Relaxed structures: P63/mmc Be(0001) on C2/m TaSb2(20-1)

24 cells of Be(0001) on 4 of TaSb2(20-1), with [1-210] along [1-32]; the film is strained by +1.0% and −1.0% in the plane and +0.1% along its normal. The learned potential PET-MAD placed the film on the substrate, for up to three pairs of terminations. DFT then relaxed up to 6 Å on each side of the interface, with the rest of the substrate held and the rest of the film rigid, and the same atoms of each slab alone.

The interface (Be144Sb48Ta24), relaxed in r2SCAN+rVV10:
216
Lattice="-5.5078 7.2341 0 -9.1796 -7.2341 0 0 0 38.4" pbc="T T F"
Sb -12.857 -0.728 7.085
Sb -9.185 -0.728 7.085
Sb -5.513 -0.728 7.085
Sb -1.842 -0.728 7.085
Sb -9.184 -4.779 7.334
Sb -11.02 2.455 7.334
Sb -7.348 2.455 7.334
Sb -3.676 2.455 7.334
Ta -11.022 -2.673 8.2
Ta -7.35 -2.673 8.2
Ta -3.678 -2.673 8.2
Ta -5.514 4.561 8.2
Ta -9.183 -7.077 9.263
Ta -11.019 0.157 9.263
Ta -7.347 0.157 9.263
Ta -3.675 0.157 9.263
Sb -7.349 -4.996 9.809
Sb -9.185 2.238 9.809
Sb -5.513 2.238 9.809
Sb -1.841 2.238 9.809
Sb -12.854 -1.884 10.234
Sb -9.182 -1.884 10.234
Sb -5.51 -1.884 10.234
Sb -7.346 5.35 10.234
Sb -11.016 -0.027 12.177
Sb -7.344 -0.027 12.177
Sb -3.672 -0.027 12.177
Sb -5.508 7.207 12.177
Sb -11.016 -4.155 12.499
Sb -7.344 -4.155 12.499
Sb -9.18 3.079 12.499
Sb -5.508 3.079 12.499
Ta -12.851 -2.077 13.136
Ta -9.18 -2.077 13.136
Ta -5.508 -2.077 13.136
Ta -7.344 5.157 13.136
Ta -12.851 0.802 14.283
Ta -9.18 0.802 14.283
Ta -5.508 0.802 14.283
Ta -1.836 0.802 14.283
Sb -9.18 -4.354 14.92
Sb -11.016 2.88 14.92
Sb -7.344 2.88 14.92
Sb -3.672 2.88 14.92
Sb -11.016 -1.248 15.242
Sb -7.344 -1.248 15.242
Sb -3.672 -1.248 15.242
Sb -5.508 5.986 15.242
Sb -12.854 0.646 17.239
Sb -9.161 0.624 17.248
Sb -1.839 0.642 17.247
Sb -5.492 0.638 17.253
Sb -9.157 -3.527 17.587
Sb -5.481 -3.545 17.597
Sb -7.34 3.683 17.611
Sb -3.683 3.704 17.576
Ta -3.657 -1.458 18.209
Ta -11.026 -1.447 18.161
Ta -7.313 -1.447 18.185
Ta -5.516 5.798 18.195
Ta -9.174 -5.743 19.378
Ta -11.006 1.426 19.376
Ta -7.332 1.444 19.424
Ta -3.661 1.493 19.378
Sb -11.047 -3.666 20.058
Sb -7.305 -3.716 20.117
Sb -5.501 3.565 20.106
Sb -9.178 -0.658 20.165
Sb -12.826 -0.587 20.155
Sb -1.843 -0.559 20.196
Sb -5.477 -0.534 20.217
Sb -9.184 3.46 20.154
Be -3.559 2.938 22.184
Be -6.652 0.587 22.328
Be -4.359 0.86 22.306
Be -2.19 1.158 22.29
Be -12.425 1.767 22.349
Be -10.235 2.079 22.334
Be -7.989 2.368 22.306
Be -9.143 -5.779 22.366
Be -10.486 -3.958 22.43
Be -8.299 -3.653 22.428
Be -6.091 -3.329 22.421
Be -11.889 -2.173 22.384
Be -9.651 -1.849 22.407
Be -11.054 -0.002 22.352
Be -8.793 0.297 22.412
Be -5.803 2.667 22.444
Be -4.952 4.762 22.419
Be -3.86 -3.038 22.47
Be -7.453 -1.557 22.472
Be -5.229 -1.299 22.472
Be -3.012 -0.981 22.48
Be -13.32 -0.378 22.488
Be -7.144 4.495 22.484
Be -6.307 6.56 22.482
Be -9.033 1.556 24.148
Be -2.377 2.453 24.137
Be -3.734 4.233 24.145
Be -9.318 -4.495 24.186
Be -7.099 -4.181 24.181
Be -10.704 -2.669 24.202
Be -8.476 -2.355 24.201
Be -6.282 -2.067 24.211
Be -4.041 -1.776 24.231
Be -12.069 -0.881 24.188
Be -9.854 -0.558 24.181
Be -7.639 -0.255 24.18
Be -5.424 0.058 24.162
Be -3.205 0.354 24.165
Be -0.994 0.645 24.162
Be -13.459 0.945 24.169
Be -11.233 1.236 24.186
Be -6.818 1.841 24.195
Be -4.572 2.147 24.157
Be -10.4 3.327 24.172
Be -8.173 3.633 24.194
Be -5.945 3.937 24.219
Be -7.338 5.763 24.226
Be -5.122 6.021 24.218
Be -8.834 0.26 25.948
Be -4.397 0.855 25.948
Be -2.182 1.162 25.94
Be -12.432 1.763 25.947
Be -3.559 2.965 25.937
Be -9.146 -5.779 25.972
Be -10.525 -3.973 25.965
Be -8.299 -3.661 25.954
Be -6.08 -3.361 25.957
Be -11.907 -2.168 25.968
Be -9.678 -1.857 25.964
Be -7.464 -1.552 25.972
Be -5.246 -1.256 25.978
Be -3.025 -0.946 25.968
Be -13.277 -0.354 25.966
Be -11.057 -0.048 25.956
Be -6.623 0.548 25.965
Be -10.215 2.061 25.954
Be -8.002 2.359 25.963
Be -5.776 2.654 25.959
Be -9.376 4.168 25.979
Be -7.151 4.472 25.962
Be -4.928 4.766 25.973
Be -6.307 6.588 25.966
Be -9.326 -4.491 27.748
Be -7.108 -4.189 27.748
Be -10.703 -2.682 27.748
Be -8.485 -2.381 27.748
Be -6.266 -2.079 27.748
Be -4.048 -1.778 27.748
Be -12.08 -0.874 27.748
Be -9.862 -0.572 27.748
Be -7.643 -0.271 27.748
Be -5.425 0.031 27.748
Be -3.207 0.332 27.748
Be -0.988 0.633 27.748
Be -13.457 0.935 27.748
Be -11.239 1.236 27.748
Be -9.02 1.538 27.748
Be -6.802 1.839 27.748
Be -4.583 2.14 27.748
Be -2.365 2.442 27.748
Be -10.397 3.346 27.748
Be -8.179 3.648 27.748
Be -5.96 3.949 27.748
Be -3.742 4.25 27.748
Be -7.337 5.758 27.748
Be -5.119 6.059 27.748
Be -9.15 -5.782 29.534
Be -10.527 -3.974 29.534
Be -8.309 -3.673 29.534
Be -6.09 -3.371 29.534
Be -11.904 -2.166 29.534
Be -9.686 -1.864 29.534
Be -7.467 -1.563 29.534
Be -5.249 -1.261 29.534
Be -3.03 -0.96 29.534
Be -13.281 -0.357 29.534
Be -11.063 -0.056 29.534
Be -8.844 0.246 29.534
Be -6.626 0.547 29.534
Be -4.407 0.849 29.534
Be -2.189 1.15 29.534
Be -12.44 1.753 29.534
Be -10.221 2.054 29.534
Be -8.003 2.356 29.534
Be -5.784 2.657 29.534
Be -3.566 2.959 29.534
Be -9.38 4.164 29.534
Be -7.161 4.466 29.534
Be -4.943 4.767 29.534
Be -6.32 6.576 29.534
Be -9.325 -4.491 31.364
Be -7.107 -4.189 31.364
Be -10.703 -2.682 31.364
Be -8.484 -2.381 31.364
Be -6.266 -2.079 31.364
Be -4.047 -1.778 31.364
Be -12.079 -0.874 31.364
Be -9.861 -0.572 31.364
Be -7.643 -0.271 31.364
Be -5.424 0.031 31.364
Be -3.206 0.332 31.364
Be -0.987 0.633 31.364
Be -13.456 0.935 31.364
Be -11.238 1.236 31.364
Be -9.02 1.538 31.364
Be -6.801 1.839 31.364
Be -4.583 2.14 31.364
Be -2.364 2.442 31.364
Be -10.396 3.346 31.364
Be -8.178 3.648 31.364
Be -5.96 3.949 31.364
Be -3.741 4.25 31.364
Be -7.337 5.758 31.364
Be -5.118 6.059 31.364

The strained slab of P63/mmc Be(0001) alone (Be144), relaxed in r2SCAN+rVV10:
144
Lattice="-5.5078 7.2341 0 -9.1796 -7.2341 0 0 0 22.4" pbc="T T F"
Be -9.145 -5.77 6.665
Be -10.522 -3.962 6.665
Be -8.303 -3.661 6.665
Be -6.085 -3.359 6.665
Be -11.899 -2.153 6.665
Be -9.68 -1.852 6.665
Be -7.462 -1.55 6.665
Be -5.244 -1.249 6.665
Be -3.025 -0.948 6.665
Be -13.276 -0.345 6.665
Be -11.057 -0.043 6.665
Be -8.839 0.258 6.665
Be -6.62 0.56 6.665
Be -4.402 0.861 6.665
Be -2.184 1.162 6.665
Be -12.434 1.765 6.665
Be -10.216 2.067 6.665
Be -7.997 2.368 6.665
Be -5.779 2.67 6.665
Be -3.561 2.971 6.665
Be -9.374 4.177 6.665
Be -7.156 4.478 6.665
Be -4.937 4.779 6.665
Be -6.314 6.588 6.665
Be -9.314 -4.488 8.504
Be -7.095 -4.186 8.504
Be -10.691 -2.679 8.504
Be -8.472 -2.378 8.504
Be -6.254 -2.076 8.504
Be -4.036 -1.775 8.504
Be -12.068 -0.871 8.504
Be -9.849 -0.569 8.504
Be -7.631 -0.268 8.504
Be -5.412 0.034 8.504
Be -3.194 0.335 8.504
Be -0.976 0.636 8.504
Be -13.445 0.938 8.504
Be -11.226 1.239 8.504
Be -9.008 1.541 8.504
Be -6.789 1.842 8.504
Be -4.571 2.144 8.504
Be -2.352 2.445 8.504
Be -10.385 3.349 8.504
Be -8.166 3.651 8.504
Be -5.948 3.952 8.504
Be -3.729 4.254 8.504
Be -7.325 5.761 8.504
Be -5.106 6.062 8.504
Be -9.149 -5.774 10.302
Be -10.525 -3.966 10.302
Be -8.307 -3.664 10.302
Be -6.089 -3.363 10.302
Be -11.902 -2.157 10.301
Be -9.684 -1.856 10.302
Be -7.466 -1.554 10.302
Be -5.247 -1.253 10.302
Be -3.029 -0.951 10.302
Be -13.279 -0.349 10.301
Be -11.061 -0.047 10.301
Be -8.842 0.254 10.301
Be -6.624 0.556 10.302
Be -4.406 0.857 10.301
Be -2.187 1.159 10.302
Be -12.438 1.761 10.302
Be -10.22 2.063 10.301
Be -8.001 2.364 10.302
Be -5.783 2.666 10.302
Be -3.564 2.967 10.301
Be -9.378 4.173 10.302
Be -7.16 4.474 10.302
Be -4.941 4.776 10.301
Be -6.318 6.584 10.302
Be -9.32 -4.49 12.09
Be -7.102 -4.188 12.09
Be -10.697 -2.681 12.09
Be -8.479 -2.38 12.09
Be -6.26 -2.078 12.09
Be -4.042 -1.777 12.09
Be -12.074 -0.873 12.09
Be -9.855 -0.571 12.09
Be -7.637 -0.27 12.09
Be -5.419 0.032 12.09
Be -3.2 0.333 12.09
Be -0.982 0.634 12.09
Be -13.451 0.936 12.09
Be -11.232 1.237 12.09
Be -9.014 1.539 12.09
Be -6.796 1.84 12.09
Be -4.577 2.142 12.09
Be -2.359 2.443 12.09
Be -10.391 3.347 12.09
Be -8.172 3.649 12.09
Be -5.954 3.95 12.09
Be -3.736 4.252 12.09
Be -7.331 5.759 12.09
Be -5.113 6.06 12.09
Be -9.144 -5.781 13.876
Be -10.521 -3.973 13.876
Be -8.302 -3.671 13.876
Be -6.084 -3.37 13.876
Be -11.898 -2.164 13.876
Be -9.679 -1.863 13.876
Be -7.461 -1.562 13.876
Be -5.243 -1.26 13.876
Be -3.024 -0.959 13.876
Be -13.275 -0.356 13.876
Be -11.056 -0.054 13.876
Be -8.838 0.247 13.876
Be -6.62 0.548 13.876
Be -4.401 0.85 13.876
Be -2.183 1.151 13.876
Be -12.433 1.754 13.876
Be -10.215 2.055 13.876
Be -7.996 2.357 13.876
Be -5.778 2.658 13.876
Be -3.56 2.96 13.876
Be -9.373 4.165 13.876
Be -7.155 4.467 13.876
Be -4.937 4.768 13.876
Be -6.314 6.577 13.876
Be -9.319 -4.49 15.705
Be -7.101 -4.188 15.705
Be -10.696 -2.681 15.705
Be -8.478 -2.38 15.705
Be -6.259 -2.078 15.705
Be -4.041 -1.777 15.705
Be -12.073 -0.873 15.705
Be -9.855 -0.571 15.705
Be -7.636 -0.27 15.705
Be -5.418 0.032 15.705
Be -3.2 0.333 15.705
Be -0.981 0.634 15.705
Be -13.45 0.936 15.705
Be -11.232 1.237 15.705
Be -9.013 1.539 15.705
Be -6.795 1.84 15.705
Be -4.576 2.142 15.705
Be -2.358 2.443 15.705
Be -10.39 3.347 15.705
Be -8.172 3.649 15.705
Be -5.953 3.95 15.705
Be -3.735 4.252 15.705
Be -7.33 5.759 15.705
Be -5.112 6.06 15.705
